Relaxed point defects in Ca3In2P4 (Pnnm)

Each is one defect in a periodic cell, named by the atoms that it adds and removes. Nearby atoms may have rearranged, and its site needn't be the most stable one. Unless it was free, the lattice is the bulk crystal's, which may come from another functional.

One interstitial Na atom (Ca24In16NaP32, charge -1), relaxed in r2SCAN:
73
Lattice="-6.5208 0 8.3769 -6.5208 0 -8.3769 0 -15.8041 0" pbc="T T T"
P -8.144 -14.714 -6.275
Ca -5.009 -11.017 -6.291
Ca -8.017 -4.824 -6.314
P -7.912 -2.766 -4.3
Ca -8.185 -12.718 -4.181
In -7.411 -9.298 -4.19
P -4.872 -8.99 -4.192
P -8.168 -6.813 -4.19
In -5.628 -6.505 -4.191
Ca -4.852 -3.083 -4.201
Ca -6.518 0.001 -4.192
P -5.129 -13.035 -4.079
In -10.713 -14.29 -2.288
In -8.839 -1.509 -2.284
P -8.165 -14.766 -2.126
In -4.161 -14.394 -2.079
Ca -5.019 -10.977 -2.068
P -8.251 -10.601 -2.092
P -1.723 -10.613 -2.096
Ca -9.78 -7.902 -2.095
Ca -3.259 -7.9 -2.096
P -11.31 -5.201 -2.092
P -4.797 -5.187 -2.097
Ca -8.028 -4.789 -2.09
In -2.356 -1.408 -2.078
P -4.893 -1.088 -2.108
Ca -0.01 -15.779 -0.003
P -11.406 -13.169 -0.002
P -4.979 -13.101 -0.003
Ca -8.306 -12.723 -0.002
Ca -1.797 -12.727 -0.003
In -7.426 -9.285 -0.003
In -0.882 -9.316 -0.003
P -11.387 -9.018 -0.002
P -4.884 -8.972 -0.003
P -8.173 -6.785 -0.002
P -1.633 -6.828 -0.003
In -12.132 -6.519 -0.002
In -5.636 -6.487 -0.004
Ca -11.251 -3.081 -0.002
Ca -4.725 -3.075 -0.003
P -1.533 -2.701 -0.002
P -8.145 -2.637 -0.002
Na -9.785 -0.001 -0.003
Ca -6.505 -0.019 -0.003
P -8.166 -14.766 2.122
In -4.161 -14.394 2.073
Ca -5.018 -10.977 2.062
P -8.25 -10.601 2.087
P -1.722 -10.613 2.091
Ca -9.78 -7.901 2.09
Ca -3.259 -7.9 2.09
P -11.31 -5.201 2.088
P -4.797 -5.189 2.09
Ca -8.028 -4.787 2.085
In -2.355 -1.408 2.073
P -4.893 -1.088 2.102
P -11.387 -1.037 2.122
In -10.713 -14.29 2.283
In -8.839 -1.509 2.279
P -5.128 -13.034 4.072
Ca -8.183 -12.718 4.176
In -7.411 -9.297 4.185
P -4.871 -8.99 4.186
P -8.167 -6.811 4.185
In -5.627 -6.505 4.186
Ca -4.849 -3.084 4.195
Ca -6.517 0.001 4.187
P -7.911 -2.765 4.294
P -8.144 -14.714 6.269
Ca -5.01 -11.016 6.286
Ca -8.016 -4.823 6.309
P -4.865 -1.038 6.25

One interstitial Na atom (Ca48In32NaP64, charge +1), relaxed in r2SCAN:
145
Lattice="-13.0416 0 8.3769 -13.0416 0 -8.3769 0 -15.8041 0" pbc="T T T"
P -14.652 -14.714 -6.274
Ca -11.56 -10.972 -6.29
P -14.757 -10.613 -6.283
Ca -16.301 -7.901 -6.281
Ca -9.784 -7.899 -6.279
P -11.326 -5.189 -6.279
Ca -14.553 -4.823 -6.28
In -15.405 -1.398 -6.28
P -11.396 -1.057 -6.266
In -10.731 -14.326 -6.115
Ca -6.494 -15.783 -4.168
P -18.028 -13.092 -4.193
Ca -14.819 -12.71 -4.181
Ca -8.242 -12.697 -4.174
In -13.943 -9.3 -4.184
In -7.417 -9.292 -4.186
P -17.918 -8.983 -4.19
P -11.4 -8.988 -4.188
P -14.69 -6.817 -4.187
P -8.166 -6.812 -4.189
In -18.666 -6.5 -4.192
In -12.15 -6.508 -4.187
Ca -17.79 -3.089 -4.195
Ca -11.326 -3.102 -4.174
P -14.583 -2.709 -4.184
Ca -13.074 -0.017 -4.168
P -11.563 -13.041 -4.117
P -8.007 -2.757 -4.117
In -21.879 -1.471 -2.259
P -21.213 -14.74 -2.11
P -14.667 -14.718 -2.087
P -8.145 -14.715 -2.095
In -17.203 -14.402 -2.097
In -10.684 -14.402 -2.074
In -4.15 -14.401 -2.089
Ca -18.057 -10.977 -2.096
Ca -11.549 -10.959 -2.067
Ca -5.014 -10.977 -2.092
P -21.283 -10.609 -2.097
P -14.77 -10.609 -2.09
P -8.241 -10.61 -2.093
Ca -16.307 -7.899 -2.095
Ca -9.783 -7.9 -2.096
Ca -3.26 -7.901 -2.095
P -17.852 -5.186 -2.093
P -11.326 -5.19 -2.093
P -4.797 -5.191 -2.091
Ca -21.05 -4.826 -2.087
Ca -14.553 -4.822 -2.094
Ca -8.018 -4.84 -2.069
In -15.417 -1.398 -2.088
In -8.884 -1.397 -2.073
P -17.957 -1.086 -2.102
P -11.423 -1.085 -2.097
P -4.899 -1.082 -2.088
Na -22.824 -15.794 0.001
Ca -19.519 -15.797 0.001
Ca -6.517 -15.794 0
P -24.494 -13.134 0.001
P -18.039 -13.095 0
P -11.515 -13.088 0
P -4.972 -13.087 0
Ca -21.281 -12.684 0
Ca -14.807 -12.713 0.001
Ca -8.278 -12.712 0
Ca -1.764 -12.71 0
In -20.46 -9.295 0.001
In -13.947 -9.293 0.001
In -7.411 -9.305 0.001
In -0.902 -9.295 0.001
P -24.44 -8.983 0.001
P -17.919 -8.987 0.001
P -11.403 -8.968 0.001
P -4.871 -8.987 0.001
P -21.21 -6.814 0
P -14.695 -6.813 0
P -8.163 -6.831 0
P -1.648 -6.813 0
In -25.191 -6.503 0
In -18.665 -6.505 0
In -12.155 -6.495 0
In -5.619 -6.507 0
Ca -24.369 -3.113 0.001
Ca -17.805 -3.089 0.001
Ca -11.288 -3.088 0.001
Ca -4.762 -3.087 0.001
P -21.155 -2.664 0.001
P -14.593 -2.712 0.001
P -8.055 -2.711 0.001
P -1.526 -2.705 0
Ca -13.05 -0.005 0
Ca -0.047 -0.001 0.001
P -21.213 -14.74 2.113
P -14.667 -14.718 2.09
P -8.144 -14.715 2.098
In -17.203 -14.402 2.097
In -10.684 -14.402 2.074
In -4.15 -14.402 2.089
Ca -18.056 -10.977 2.099
Ca -11.549 -10.959 2.07
Ca -5.014 -10.977 2.095
P -21.283 -10.61 2.098
P -14.769 -10.608 2.091
P -8.241 -10.61 2.095
Ca -16.307 -7.899 2.095
Ca -9.783 -7.9 2.096
P -17.852 -5.186 2.094
P -11.326 -5.19 2.094
P -4.797 -5.191 2.092
Ca -21.05 -4.826 2.086
Ca -14.553 -4.822 2.093
Ca -8.018 -4.84 2.068
In -15.417 -1.398 2.09
In -8.884 -1.397 2.075
P -17.957 -1.086 2.102
P -11.423 -1.084 2.096
P -4.899 -1.082 2.088
In -21.879 -1.471 2.261
P -11.562 -13.042 4.118
P -8.007 -2.757 4.119
Ca -6.494 -15.783 4.169
P -18.028 -13.092 4.193
Ca -14.819 -12.71 4.182
Ca -8.242 -12.697 4.175
In -13.942 -9.3 4.186
In -7.417 -9.292 4.188
P -17.918 -8.983 4.191
P -11.4 -8.988 4.19
P -14.69 -6.817 4.186
P -8.166 -6.813 4.188
In -18.666 -6.5 4.192
In -12.15 -6.508 4.187
Ca -17.79 -3.089 4.196
Ca -11.325 -3.102 4.175
P -14.583 -2.709 4.185
Ca -13.074 -0.017 4.169
In -10.73 -14.327 6.116
P -14.652 -14.714 6.276
Ca -11.559 -10.972 6.293
P -14.757 -10.613 6.284
Ca -9.783 -7.899 6.28
P -11.326 -5.188 6.28
Ca -14.553 -4.823 6.279
In -15.405 -1.397 6.282
P -11.395 -1.058 6.266
